Relaxed structures from a DFT study of interstitial O at the intrinsic stacking fault on (111) in Si (Fd-3m)

They can include metastable forms, forms that only their symmetry keeps from distorting, and reference structures, such as a clean host or a free molecule. Many lattices were held, and may come from another functional. Learned potentials proposed many of the starting structures, and made any amorphous part.

A periodic cell with the fault and a point defect at one site (1 O and 192 Si atoms), relaxed in r2SCAN:
193
Lattice="11.54 -6.6626 0 0 13.3252 0 0 0 25.1684" pbc="T T T"
Si 5.756 -3.324 2.313
Si 9.612 -3.328 2.32
Si 0 0 2.324
Si 3.852 0.001 2.32
Si 7.693 -0.001 2.333
Si 1.928 3.335 2.32
Si 5.783 3.338 2.314
Si 9.615 3.325 2.319
Si 0 6.644 2.311
Si 3.847 6.662 2.333
Si 7.687 6.664 2.319
Si 1.924 9.987 2.319
Si 7.676 -4.432 3.077
Si 1.93 -1.114 3.092
Si 5.769 -1.11 3.115
Si 9.616 -1.112 3.115
Si 0 2.227 3.093
Si 3.863 2.23 3.08
Si 7.694 2.221 3.115
Si 9.61 5.549 3.091
Si 1.924 5.551 3.115
Si 5.771 5.553 3.115
Si 0 8.861 3.074
Si 3.845 8.883 3.115
Si 7.662 -4.424 5.418
Si 1.933 -1.116 5.438
Si 0 2.231 5.439
Si 3.875 2.237 5.421
Si 9.607 5.547 5.437
Si 0 8.843 5.414
Si 5.77 -1.109 5.473
Si 9.616 -1.112 5.472
Si 7.695 2.221 5.472
Si 1.925 5.551 5.472
Si 5.771 5.553 5.472
Si 3.845 8.883 5.472
Si 0 11.06 6.142
Si 9.583 -5.532 6.151
Si 1.955 1.128 6.158
Si 3.846 -2.221 6.257
Si 7.693 -2.222 6.254
Si 5.77 1.112 6.255
Si 9.618 1.11 6.255
Si 0 4.441 6.256
Si 3.848 4.44 6.255
Si 7.695 4.442 6.257
Si 1.922 7.772 6.254
Si 5.771 7.774 6.255
Si 9.567 -5.521 8.476
Si 1.971 1.139 8.485
Si 0.001 11.044 8.464
Si 3.844 -2.219 8.615
Si 7.698 -2.224 8.614
Si 5.765 1.11 8.615
Si 9.62 1.119 8.615
Si 0 4.441 8.614
Si 3.843 4.439 8.614
Si 7.698 4.444 8.615
Si 1.922 7.781 8.614
Si 5.777 7.773 8.614
Si 11.537 6.657 8.975
Si 5.77 -3.33 9.403
Si 9.622 -3.347 9.396
Si 3.83 0.006 9.396
Si 7.695 0.002 9.396
Si 1.92 3.317 9.396
Si 5.772 3.333 9.403
Si 9.634 3.347 9.395
Si 0.001 6.664 9.403
Si 3.848 6.664 9.396
Si 7.713 6.669 9.396
Si 1.909 10.01 9.395
O 11.509 6.602 10.582
Si 5.771 -3.33 11.778
Si 9.622 -3.348 11.783
Si 3.83 0.005 11.782
Si 7.694 0.002 11.771
Si 1.919 3.316 11.782
Si 5.771 3.333 11.778
Si 9.634 3.348 11.783
Si 0.001 6.665 11.778
Si 3.848 6.664 11.77
Si 7.714 6.669 11.783
Si 1.909 10.01 11.783
Si 11.537 6.657 12.188
Si 3.845 -2.22 12.569
Si 7.7 -2.22 12.563
Si 5.766 1.107 12.563
Si 9.615 1.118 12.563
Si 0 4.441 12.57
Si 3.842 4.442 12.563
Si 7.698 4.444 12.569
Si 1.926 7.781 12.563
Si 5.775 7.769 12.563
Si 9.569 -5.521 12.704
Si 1.969 1.139 12.693
Si 0.001 11.045 12.716
Si 3.842 -2.219 14.948
Si 7.692 -2.22 14.94
Si 5.771 1.11 14.94
Si 9.616 1.108 14.94
Si 0 4.437 14.948
Si 3.848 4.442 14.94
Si 7.698 4.444 14.948
Si 1.924 7.77 14.94
Si 5.768 7.773 14.94
Si 9.588 -5.536 15.046
Si 1.949 1.125 15.038
Si 0 11.066 15.055
Si 5.769 -3.331 15.73
Si 7.693 -0.001 15.729
Si 5.771 3.332 15.73
Si 0 6.661 15.73
Si 3.847 6.662 15.729
Si 9.612 -3.308 15.769
Si 3.868 -0.008 15.766
Si 9.597 3.313 15.772
Si 1.928 3.352 15.766
Si 7.67 6.654 15.769
Si 1.944 9.975 15.772
Si 0 13.323 15.77
Si 9.615 -3.319 18.112
Si 0 -0.001 18.114
Si 3.857 -0.006 18.11
Si 7.692 -0.001 18.085
Si 1.923 3.343 18.11
Si 5.768 3.33 18.086
Si 9.604 3.322 18.115
Si -0.001 6.663 18.086
Si 3.846 6.661 18.085
Si 7.681 6.656 18.112
Si 1.935 9.985 18.115
Si 5.77 9.992 18.086
Si 7.691 -4.441 18.877
Si 1.927 -1.114 18.881
Si 5.778 -1.116 18.88
Si 9.615 -1.1 18.881
Si 0 2.225 18.881
Si 3.848 2.221 18.876
Si 7.682 2.214 18.883
Si 5.76 5.546 18.881
Si 9.612 5.549 18.881
Si 1.923 5.562 18.88
Si 0 8.88 18.878
Si 3.857 8.876 18.883
Si 7.691 -4.442 21.229
Si 1.923 -1.111 21.231
Si 5.773 -1.113 21.23
Si 9.615 -1.106 21.231
Si -0.001 2.22 21.23
Si 3.847 2.221 21.229
Si 7.688 2.217 21.232
Si 5.764 5.549 21.231
Si 1.923 5.556 21.23
Si 9.615 5.551 21.231
Si -0.001 8.88 21.23
Si 3.85 8.879 21.232
Si 9.615 -5.552 22.01
Si 3.847 -2.222 22.004
Si 7.694 -2.221 22.012
Si 1.924 1.11 22.01
Si 5.768 1.107 22.013
Si 9.614 1.111 22.013
Si -0.001 4.442 22.003
Si 3.844 4.441 22.013
Si 7.691 4.44 22.004
Si 1.924 7.773 22.013
Si 5.77 7.77 22.013
Si -0.001 11.102 22.01
Si 9.614 -5.552 24.362
Si 3.843 -2.22 24.352
Si 7.691 -2.22 24.362
Si 1.924 1.111 24.362
Si 5.771 1.11 24.363
Si 9.615 1.107 24.363
Si -0.001 4.437 24.351
Si 3.847 4.442 24.363
Si 7.695 4.442 24.352
Si 1.923 7.77 24.362
Si 5.767 7.773 24.363
Si -0.001 11.102 24.362
Si 5.763 -3.328 25.133
Si 9.615 -3.33 25.138
Si 0 -0.001 25.14
Si 3.849 -0.001 25.139
Si 7.693 -0.001 25.148
Si 1.924 3.333 25.139
Si 5.776 3.334 25.134
Si 9.614 3.329 25.138
Si -0.001 6.653 25.132
Si 3.846 6.662 25.148
Si 7.69 6.661 25.138
Si 1.925 9.991 25.138

A periodic cell with the fault and a point defect at one site (1 O and 192 Si atoms), relaxed in r2SCAN:
193
Lattice="11.54 -6.6626 0 0 13.3252 0 0 0 25.1684" pbc="T T T"
Si 5.782 -3.338 2.34
Si 9.624 -3.337 2.336
Si 0.008 -0.004 2.335
Si 3.858 -0.005 2.326
Si 7.702 -0.002 2.335
Si 1.929 3.322 2.335
Si 5.785 3.332 2.324
Si 9.627 3.331 2.335
Si 0.008 6.65 2.324
Si 3.853 6.657 2.335
Si 7.703 6.66 2.336
Si 1.934 9.987 2.327
Si 7.708 -4.449 3.131
Si 1.935 -1.117 3.108
Si 5.781 -1.115 3.117
Si 9.625 -1.116 3.118
Si 0.006 2.214 3.125
Si 3.865 2.219 3.1
Si 7.706 2.221 3.117
Si 1.931 5.543 3.116
Si 5.78 5.549 3.118
Si 9.626 5.551 3.126
Si 0.011 8.87 3.1
Si 3.856 8.878 3.117
Si 3.879 2.219 5.447
Si 0.018 8.858 5.448
Si 7.72 -4.456 5.492
Si 1.943 -1.121 5.46
Si 5.787 -1.119 5.471
Si 9.63 -1.12 5.474
Si 0.014 2.21 5.483
Si 7.714 2.22 5.473
Si 1.936 5.536 5.471
Si 5.786 5.547 5.474
Si 9.634 5.547 5.483
Si 3.863 8.874 5.471
Si 1.963 1.11 6.219
Si 5.794 1.105 6.248
Si 1.94 7.756 6.247
Si 0.022 11.072 6.221
Si 9.643 -5.567 6.304
Si 3.864 -2.23 6.251
Si 7.708 -2.23 6.261
Si 9.635 1.102 6.253
Si 0.011 4.431 6.264
Si 3.865 4.431 6.252
Si 7.709 4.44 6.265
Si 5.786 7.767 6.261
Si 3.869 -2.233 8.603
Si 7.713 -2.237 8.615
Si 1.993 1.109 8.558
Si 5.808 1.103 8.6
Si 9.641 1.104 8.608
Si 0.008 4.43 8.62
Si 3.866 4.425 8.607
Si 7.708 4.443 8.621
Si 1.949 7.744 8.599
Si 5.795 7.765 8.615
Si 0.037 11.047 8.56
Si 9.675 -5.585 8.678
Si 0.123 -0.068 9.307
Si 5.786 -3.34 9.404
Si 9.629 -3.344 9.428
Si 3.894 -0.009 9.384
Si 7.722 -0.009 9.398
Si 1.938 3.317 9.39
Si 5.79 3.321 9.403
Si 9.637 3.328 9.391
Si 3.869 6.643 9.397
Si 0.019 6.652 9.402
Si 7.711 6.662 9.431
Si 1.957 9.957 9.384
Si 0.351 13.117 11.64
Si 5.763 -3.325 11.778
Si 9.533 -3.221 11.795
Si 3.944 -0.006 11.756
Si 11.526 -0.014 11.775
Si 7.7 0.052 11.768
Si 1.917 3.311 11.762
Si 5.782 3.347 11.776
Si 9.636 3.354 11.762
Si 3.8 6.625 11.768
Si 7.537 6.688 11.797
Si 1.99 9.9 11.755
O 10.541 7.166 12.153
Si 2.057 1.094 12.548
Si 0.098 10.984 12.545
Si 3.852 -2.223 12.562
Si 11.524 -2.237 12.578
Si 7.636 -2.137 12.585
Si 5.809 1.143 12.572
Si 9.623 1.129 12.565
Si 3.841 4.424 12.566
Si 7.702 4.47 12.578
Si 1.913 7.715 12.573
Si 5.653 7.785 12.586
Si 9.259 7.973 12.698
Si 3.831 -2.211 14.937
Si 1.906 1.115 14.914
Si 5.748 1.13 14.943
Si 9.598 1.122 14.938
Si 3.828 4.453 14.938
Si 7.681 4.458 14.95
Si 11.53 4.455 14.911
Si 1.896 7.782 14.943
Si 9.501 -5.482 15.03
Si 7.661 -2.185 14.957
Si 11.521 -2.216 14.95
Si 5.723 7.784 14.957
Si 11.484 -6.63 15.665
Si 5.747 -3.317 15.738
Si 3.823 0.01 15.726
Si 7.668 0.029 15.74
Si 11.517 0.008 15.733
Si 1.909 3.333 15.721
Si 5.753 3.349 15.733
Si 9.61 3.344 15.72
Si 3.81 6.67 15.741
Si 1.904 10.011 15.726
Si 9.581 -3.273 15.781
Si 7.627 6.667 15.779
Si 11.514 -6.648 18.038
Si 5.753 -3.321 18.09
Si 9.596 -3.299 18.12
Si 3.831 0.007 18.08
Si 7.677 0.017 18.092
Si 11.523 0.01 18.088
Si 1.908 3.335 18.077
Si 5.754 3.342 18.087
Si 9.607 3.343 18.076
Si 3.824 6.668 18.093
Si 7.655 6.665 18.119
Si 1.91 10.004 18.08
Si 1.898 -1.095 18.85
Si 7.675 -4.43 18.88
Si 11.523 -4.436 18.858
Si 5.755 -1.099 18.87
Si 9.6 -1.084 18.892
Si 3.832 2.227 18.867
Si 7.682 2.237 18.868
Si 11.528 2.232 18.867
Si 1.904 5.555 18.869
Si 5.739 5.554 18.892
Si 9.603 5.564 18.858
Si 3.83 8.892 18.87
Si 7.682 -4.435 21.232
Si 11.532 -4.441 21.216
Si 1.91 -1.103 21.21
Si 5.761 -1.104 21.224
Si 9.606 -1.096 21.241
Si 3.838 2.224 21.222
Si 7.687 2.23 21.223
Si 11.533 2.227 21.223
Si 1.912 5.553 21.224
Si 5.753 5.554 21.24
Si 9.612 5.559 21.216
Si 3.837 8.888 21.224
Si 9.61 -5.548 22.006
Si 3.836 -2.214 22.002
Si 7.684 -2.214 22.015
Si 11.53 -2.221 22.006
Si 1.915 1.114 22.005
Si 5.765 1.117 22.005
Si 9.61 1.123 22.016
Si 3.833 4.442 22.016
Si 11.533 4.448 22.005
Si 7.689 4.451 22.005
Si 1.916 7.775 22.006
Si 5.76 7.778 22.015
Si 9.617 -5.552 24.362
Si 3.847 -2.221 24.358
Si 7.692 -2.219 24.368
Si 11.539 -2.226 24.359
Si 1.923 1.109 24.36
Si 5.772 1.112 24.36
Si 9.617 1.116 24.369
Si 3.843 4.439 24.368
Si 7.697 4.446 24.359
Si 1.923 7.771 24.36
Si 5.769 7.774 24.368
Si 0.001 11.106 24.361
Si 9.617 -3.333 25.149
Si 0.001 0 25.147
Si 3.849 -0.001 25.141
Si 7.695 0.002 25.149
Si 1.921 3.327 25.149
Si 5.775 3.334 25.14
Si 9.619 3.336 25.15
Si 0 6.658 25.14
Si 3.846 6.661 25.149
Si 7.695 6.664 25.149
Si 1.926 9.992 25.142
Si 5.771 -3.331 25.152

A periodic cell with the fault and a point defect at one site (1 O and 192 Si atoms), relaxed in r2SCAN:
193
Lattice="11.54 -6.6626 0 0 13.3252 0 0 0 25.1684" pbc="T T T"
Si 9.619 -3.348 2.331
Si 3.847 -0.014 2.335
Si 7.694 -0.015 2.331
Si 1.924 3.317 2.336
Si 5.768 3.315 2.329
Si 9.617 3.317 2.329
Si -0.001 6.641 2.324
Si 3.848 6.642 2.324
Si 7.693 6.648 2.331
Si 1.924 9.956 2.304
Si 5.771 9.979 2.329
Si 0 13.312 2.336
Si 5.772 -1.126 3.117
Si 9.617 -1.128 3.114
Si 0.002 2.21 3.13
Si 3.846 2.209 3.127
Si 7.693 2.207 3.113
Si 1.924 5.538 3.116
Si 5.771 5.535 3.113
Si 9.616 5.537 3.116
Si -0.001 8.859 3.104
Si 3.849 8.86 3.105
Si 7.695 8.869 3.113
Si 1.924 12.169 3.076
Si 1.924 12.128 5.414
Si 5.776 -1.131 5.472
Si 9.622 -1.138 5.469
Si 0.009 2.197 5.491
Si 3.842 2.196 5.487
Si 7.693 2.202 5.467
Si 11.535 2.186 5.458
Si 1.925 5.542 5.471
Si 5.767 5.525 5.468
Si 9.614 5.532 5.472
Si 3.854 8.85 5.459
Si 7.696 8.864 5.468
Si 1.926 1.006 6.178
Si 11.53 4.399 6.239
Si 3.859 11.063 6.24
Si 7.699 -2.242 6.259
Si 5.773 1.092 6.254
Si 9.611 1.085 6.252
Si 0.012 4.433 6.272
Si 3.838 4.43 6.268
Si 7.69 4.422 6.258
Si 5.777 7.748 6.252
Si 1.925 7.76 6.258
Si 9.618 7.755 6.255
Si 1.918 0.7 8.491
Si 9.641 -5.563 8.606
Si 7.714 -2.233 8.614
Si 11.498 -2.093 8.624
Si 5.756 1.101 8.605
Si 9.568 1.117 8.606
Si 11.494 4.324 8.591
Si 7.676 4.438 8.613
Si 3.89 4.547 8.622
Si 1.926 7.774 8.615
Si 5.813 7.778 8.606
Si 3.89 11.003 8.592
O 1.858 2.166 9.156
Si 9.65 -3.328 9.412
Si 3.906 -0.136 9.374
Si 7.678 -0.013 9.402
Si 11.5 0.09 9.418
Si 5.748 3.333 9.412
Si 9.564 3.299 9.405
Si 11.481 6.504 9.371
Si 3.885 6.735 9.417
Si 7.711 6.658 9.401
Si 1.927 9.978 9.4
Si 5.817 9.963 9.404
Si 1.919 3.727 9.553
Si 0.012 0.02 11.739
Si 3.84 0.022 11.742
Si 5.776 -3.299 11.774
Si 9.627 -3.311 11.783
Si 7.698 0.023 11.774
Si 11.527 0.048 11.791
Si 5.765 3.352 11.784
Si 9.614 3.364 11.775
Si 3.864 6.709 11.79
Si 7.693 6.686 11.774
Si 1.925 10.011 11.773
Si 1.928 3.489 11.883
Si 1.925 1.189 12.497
Si 9.627 -5.539 12.555
Si 3.841 -2.192 12.562
Si 7.701 -2.197 12.568
Si 11.506 -2.154 12.626
Si 5.765 1.124 12.557
Si 9.608 1.151 12.578
Si 3.887 4.509 12.628
Si 7.69 4.466 12.569
Si 1.925 7.798 12.578
Si 5.782 7.814 12.577
Si 0.008 11.134 12.562
Si 9.623 -5.537 14.93
Si 3.846 -2.203 14.934
Si 7.695 -2.202 14.941
Si 1.924 1.14 14.89
Si 5.767 1.125 14.932
Si 9.612 1.134 14.947
Si 7.694 4.461 14.942
Si 1.925 7.79 14.95
Si 5.776 7.797 14.947
Si 0.003 11.122 14.934
Si 11.525 -2.187 14.982
Si 3.865 4.475 14.983
Si 5.771 -3.309 15.73
Si 9.61 -3.321 15.739
Si 0.011 0.022 15.711
Si 3.837 0.022 15.711
Si 7.69 0.018 15.728
Si 11.536 0.032 15.748
Si 5.78 3.342 15.74
Si 1.925 3.351 15.721
Si 9.618 3.354 15.73
Si 3.853 6.694 15.749
Si 7.699 6.682 15.728
Si 1.925 10.012 15.729
Si 5.77 -3.318 18.083
Si 9.612 -3.326 18.089
Si 0.005 0.012 18.069
Si 3.842 0.013 18.07
Si 7.692 0.011 18.082
Si 11.539 0.018 18.095
Si 1.924 3.338 18.076
Si 5.775 3.336 18.09
Si 9.618 3.344 18.083
Si 3.848 6.68 18.096
Si 7.695 6.674 18.082
Si 1.924 10.006 18.083
Si 7.69 -4.434 18.871
Si 1.924 -1.099 18.863
Si 5.766 -1.097 18.861
Si 9.615 -1.103 18.867
Si 0.001 2.228 18.864
Si 3.846 2.228 18.864
Si 7.698 2.229 18.871
Si 1.923 5.559 18.862
Si 5.773 5.56 18.867
Si 9.621 5.565 18.861
Si 0 8.899 18.873
Si 3.847 8.899 18.873
Si 7.691 -4.442 21.224
Si 1.923 -1.108 21.22
Si 5.768 -1.108 21.217
Si 9.616 -1.11 21.221
Si 0.001 2.219 21.219
Si 3.846 2.219 21.219
Si 7.696 2.221 21.224
Si 1.923 5.548 21.216
Si 5.771 5.552 21.221
Si 9.618 5.555 21.217
Si 0 8.888 21.225
Si 3.847 8.887 21.225
Si 9.617 -5.552 22.005
Si 3.847 -2.217 22.007
Si 7.692 -2.22 22.004
Si 1.924 1.11 22.007
Si 5.77 1.11 22.005
Si 9.618 1.109 22.007
Si 0 4.439 22.003
Si 3.847 4.439 22.003
Si 7.695 4.442 22.004
Si 1.923 7.768 21.997
Si 5.769 7.772 22.007
Si 0 11.108 22.007
Si 1.923 7.756 24.348
Si 7.693 -2.228 24.359
Si 1.924 1.103 24.363
Si 5.77 1.102 24.359
Si 9.617 1.102 24.361
Si 0 4.431 24.357
Si 3.846 4.431 24.357
Si 7.694 4.434 24.359
Si 5.77 7.765 24.361
Si 9.616 7.765 24.359
Si 0 11.099 24.361
Si 3.847 11.098 24.361
Si 9.617 -3.341 25.144
Si 3.848 -0.007 25.148
Si 7.693 -0.009 25.145
Si 1.924 3.322 25.147
Si 5.77 3.322 25.143
Si 9.617 3.323 25.143
Si 0 6.65 25.139
Si 3.847 6.65 25.139
Si 7.693 6.654 25.144
Si 1.923 9.975 25.125
Si 5.77 9.986 25.143
Si -0.001 13.319 25.148

A periodic cell with the fault and a point defect at one site (1 O and 192 Si atoms), relaxed in r2SCAN:
193
Lattice="11.54 -6.6626 0 0 13.3252 0 0 0 25.1684" pbc="T T T"
Si 9.542 3.24 -0.002
Si 7.585 6.646 -0.002
Si 11.186 6.454 0.113
Si 9.596 -3.343 2.338
Si 3.826 0.003 2.317
Si 7.67 -0.02 2.339
Si 11.52 -0.015 2.335
Si 1.914 3.312 2.319
Si 5.755 3.323 2.336
Si 3.818 6.652 2.338
Si 1.902 9.982 2.337
Si 5.747 9.984 2.335
Si 9.582 3.299 2.353
Si 7.649 6.649 2.353
Si 11.439 6.605 2.425
Si 11.517 -4.462 3.105
Si 5.739 -1.122 3.121
Si 9.597 -1.123 3.124
Si 3.834 2.214 3.121
Si 7.664 2.196 3.134
Si 11.52 2.206 3.123
Si 1.898 5.531 3.121
Si 5.734 5.54 3.134
Si 3.825 8.873 3.123
Si 7.67 8.875 3.123
Si 1.894 12.207 3.103
Si 9.533 5.504 3.185
Si 11.527 -4.451 5.465
Si 5.751 -1.121 5.477
Si 9.601 -1.121 5.478
Si 3.831 2.212 5.477
Si 7.67 2.205 5.488
Si 11.523 2.211 5.478
Si 1.905 5.541 5.477
Si 5.745 5.541 5.488
Si 9.571 5.526 5.522
Si 3.829 8.875 5.478
Si 7.676 8.875 5.478
Si 1.909 12.209 5.463
Si 7.677 -2.229 6.261
Si 11.523 -2.233 6.261
Si 1.908 1.102 6.256
Si 5.749 1.097 6.268
Si 9.601 1.1 6.263
Si 3.825 4.431 6.267
Si 7.655 4.42 6.291
Si 11.525 4.434 6.258
Si 1.908 7.763 6.261
Si 5.753 7.765 6.263
Si 9.601 7.765 6.258
Si 3.828 11.096 6.26
Si 7.682 -2.226 8.614
Si 11.529 -2.228 8.614
Si 1.912 1.105 8.611
Si 5.756 1.103 8.62
Si 9.607 1.104 8.616
Si 3.833 4.435 8.62
Si 7.672 4.43 8.635
Si 11.532 4.436 8.612
Si 1.913 7.767 8.614
Si 5.759 7.769 8.615
Si 9.607 7.77 8.612
Si 3.834 11.099 8.614
Si 9.606 -3.336 9.403
Si 3.834 -0.006 9.405
Si 7.683 -0.005 9.404
Si 11.531 -0.006 9.403
Si 1.911 3.325 9.405
Si 5.752 3.321 9.416
Si 9.609 3.326 9.401
Si 3.837 6.658 9.404
Si 7.684 6.66 9.401
Si 11.531 6.658 9.4
Si 1.914 9.988 9.403
Si 5.76 9.99 9.403
Si 5.768 -3.331 11.774
Si 9.615 -3.331 11.775
Si -0.001 0 11.772
Si 3.843 -0.001 11.776
Si 7.692 -0.001 11.776
Si 1.92 3.33 11.776
Si 5.766 3.329 11.784
Si 9.619 3.33 11.771
Si -0.001 6.662 11.774
Si 3.845 6.663 11.776
Si 7.693 6.666 11.772
Si 1.922 9.993 11.775
Si 9.618 -5.551 12.566
Si 3.846 -2.222 12.567
Si 7.692 -2.221 12.568
Si 11.538 -2.22 12.567
Si 1.922 1.11 12.569
Si 5.768 1.107 12.569
Si 9.616 1.111 12.566
Si 3.842 4.443 12.569
Si 7.697 4.444 12.556
Si 1.922 7.774 12.568
Si 5.769 7.774 12.566
Si 0.001 11.106 12.566
Si 9.627 -5.545 14.937
Si 3.855 -2.217 14.938
Si 7.702 -2.217 14.939
Si 1.93 1.115 14.941
Si 5.777 1.114 14.939
Si 9.624 1.116 14.937
Si 0.007 4.449 14.938
Si 3.852 4.448 14.939
Si 7.712 4.453 14.923
Si 1.93 7.78 14.939
Si 5.778 7.778 14.938
Si 0.01 11.111 14.937
Si 5.779 -3.326 15.728
Si 9.627 -3.326 15.728
Si 0.009 0.006 15.731
Si 3.854 0.003 15.728
Si 7.702 0.005 15.726
Si 1.929 3.337 15.728
Si 5.792 3.345 15.701
Si 9.629 3.339 15.722
Si 0.008 6.67 15.728
Si 3.855 6.669 15.726
Si 7.705 6.671 15.722
Si 1.933 10.001 15.728
Si 5.81 3.355 18.044
Si 5.784 -3.325 18.082
Si 9.633 -3.324 18.082
Si 0.013 0.008 18.086
Si 3.859 0.007 18.082
Si 7.707 0.007 18.079
Si 1.935 3.34 18.082
Si 9.636 3.342 18.075
Si 0.012 6.673 18.082
Si 3.859 6.672 18.079
Si 7.711 6.675 18.075
Si 1.937 10.006 18.082
Si 3.895 2.249 18.805
Si 7.71 -4.433 18.866
Si 1.933 -1.101 18.88
Si 5.784 -1.103 18.863
Si 9.63 -1.103 18.864
Si 0.012 2.226 18.879
Si 7.716 2.232 18.853
Si 1.936 5.562 18.863
Si 5.789 5.567 18.854
Si 9.629 5.56 18.867
Si 0.016 8.895 18.866
Si 3.859 8.893 18.864
Si 3.941 2.276 21.137
Si 7.724 -4.433 21.222
Si 1.942 -1.085 21.242
Si 5.788 -1.104 21.218
Si 9.634 -1.102 21.219
Si 0.031 2.226 21.24
Si 7.727 2.231 21.208
Si 1.938 5.565 21.218
Si 5.795 5.576 21.209
Si 9.625 5.558 21.224
Si 0.022 8.906 21.223
Si 3.862 8.895 21.219
Si 2.044 1.181 21.897
Si 9.637 -5.557 22.029
Si 3.861 -2.209 22.005
Si 7.711 -2.214 22.007
Si 5.812 1.122 21.987
Si 9.642 1.119 22.002
Si 7.703 4.448 22.006
Si 0.016 4.45 22.004
Si 3.876 4.472 21.988
Si 1.938 7.786 22.007
Si 5.789 7.792 22.003
Si 0.004 11.125 22.031
Si 2.269 1.306 24.211
Si 5.864 1.122 24.344
Si 3.898 4.512 24.345
Si 3.834 -2.2 24.358
Si 7.693 -2.24 24.362
Si 9.616 1.054 24.358
Si 11.436 4.322 24.387
Si 0.01 4.423 24.357
Si 7.679 4.434 24.362
Si 9.472 7.747 24.386
Si 1.909 7.784 24.362
Si 5.723 7.798 24.358
O 0.946 0.509 24.663
Si 5.754 -3.322 25.148
Si 3.977 0.023 25.13
Si 5.772 3.333 25.147
Si 2 3.426 25.132
Si 0.003 6.645 25.148
Si 9.615 -3.355 25.154
Si 7.723 -0.036 25.151
Si 3.832 6.703 25.15
Si 1.9 10.007 25.154
